Relaxed surfaces of WN2Be (P63mc)

Miller indices refer to the conventional cell with roughly a = 2.9 Å, c = 9.8 Å. A slab's termination, or an adsorbate's site, needn't be the most stable one. Unless it was free, the lattice is the bulk crystal's, which may come from another functional.

A (10-10) slab (10 Be, 20 N and 10 W atoms), relaxed in r2SCAN:
40
Lattice="2.8496 0 0 0 10.0797 0 0 0 26.2565" pbc="T T F"
N 0 8.993 7.317
Be 0 0.461 7.453
N 0 6.494 7.582
W 1.425 7.755 8.045
W 1.425 2.512 8.214
N 0 3.819 8.881
Be 0 5.509 8.922
N 0 1.173 9.089
N 1.425 8.835 9.836
Be 1.425 0.377 9.861
N 1.425 6.234 9.906
W 0 2.635 10.633
W 0 7.626 10.67
Be 1.425 5.461 11.448
N 1.425 1.211 11.467
N 1.425 3.838 11.458
Be 0 0.419 12.306
N 0 6.247 12.335
N 0 8.874 12.311
W 1.425 2.607 13.115
W 1.425 7.646 13.142
N 0 1.207 13.921
N 0 3.834 13.946
Be 0 5.459 13.95
Be 1.425 0.422 14.808
N 1.425 6.251 14.79
N 1.425 8.878 14.798
W 0 2.587 15.586
W 0 7.674 15.624
N 1.425 1.194 16.351
N 1.425 3.795 16.42
Be 1.425 5.417 16.395
N 0 6.213 17.168
Be 0 0.469 17.334
N 0 8.859 17.376
W 1.425 7.552 18.042
W 1.425 2.715 18.211
N 0 1.454 18.674
Be 0 5.501 18.804
N 0 3.953 18.94

A (10-13) slab (12 Be, 24 N and 12 W atoms), relaxed in r2SCAN with the first 18 atoms held:
48
Lattice="2.8496 0 0 1.4248 12.5064 0 0 0 26.0406" pbc="T T F"
Be 1.425 1.003 10.715
W 2.85 3.255 11.348
N 1.425 4.739 11.417
N 1.425 10.749 11.749
N 2.85 1.149 11.842
N 2.85 7.158 12.174
W 1.425 8.778 12.342
Be 1.425 6.039 12.372
Be 1.425 12.049 12.704
W 1.425 1.794 13.337
N 2.85 3.278 13.406
N 2.85 9.288 13.738
N 2.85 12.194 13.831
N 1.425 5.698 14.163
W 2.85 7.317 14.331
Be 2.85 4.578 14.361
Be 2.85 10.588 14.693
W 2.85 0.333 15.326
N 1.425 7.671 7.309
W 2.85 6.286 7.553
Be 1.425 9.304 7.732
N 2.849 1.048 7.762
N 2.85 4.245 7.928
N 2.85 10.27 8.038
W 1.425 11.909 8.396
Be 2.849 2.566 8.455
W 1.425 4.725 9.359
N 2.85 6.253 9.462
N 2.849 12.193 9.801
N 1.425 2.621 9.86
N 1.425 8.628 10.261
W 2.85 10.203 10.332
Be 2.85 7.601 10.355
N 1.425 1.805 15.403
N 1.425 7.832 15.742
N 1.425 10.748 15.743
N 2.85 4.223 16.16
Be 1.425 3.099 16.337
W 1.425 5.856 16.326
Be 1.425 9.159 16.74
W 2.85 11.281 17.202
N 2.85 0.216 17.523
N 2.85 9.326 17.693
N 2.85 6.306 17.826
Be 2.85 1.73 18.043
Be 2.85 7.844 18.003
N 1.425 2.697 18.112
W 2.85 4.316 18.183

A (0001) slab (12 Be, 24 N and 12 W atoms), relaxed in r2SCAN with the first 30 atoms held:
48
Lattice="2.8496 0 0 1.4248 7.4034 0 0 0 34.8994" pbc="T T F"
Be 1.425 0.823 12.41
Be 2.85 3.29 12.41
Be 1.425 5.758 12.41
N 2.85 1.645 13.194
N 1.425 4.113 13.194
N 2.85 6.581 13.194
W 0 0 14.599
W 1.425 2.468 14.599
W 2.85 4.936 14.599
N 2.85 1.645 15.837
N 1.425 4.113 15.837
N 2.85 6.581 15.837
Be 2.85 1.645 17.45
Be 1.425 4.113 17.45
Be 2.85 6.581 17.45
N 1.425 0.823 18.234
N 2.85 3.29 18.234
N 1.425 5.758 18.234
W 0 0 19.639
W 1.425 2.468 19.639
W 2.85 4.936 19.639
N 1.425 0.823 20.876
N 2.85 3.29 20.876
N 1.425 5.758 20.876
Be 1.425 0.823 22.49
Be 2.85 3.29 22.49
Be 1.425 5.758 22.49
N 2.85 1.645 23.274
N 1.425 4.113 23.274
N 2.85 6.581 23.274
Be 1.425 4.11 7.666
Be 2.85 6.673 7.691
N 1.425 5.783 8.002
N 2.85 3.397 8.107
N 1.425 0.752 8.275
W 1.425 2.437 9.471
W 2.85 0.011 9.598
W 2.85 4.934 9.586
N 1.425 0.859 10.802
N 2.85 3.277 10.758
N 1.425 5.726 10.809
W 2.85 0.013 24.596
W 2.85 4.928 24.747
W 1.425 2.476 24.753
N 1.425 4.121 25.901
N 2.85 1.557 25.97
N 2.85 6.695 26.03
Be 2.85 0.114 26.77
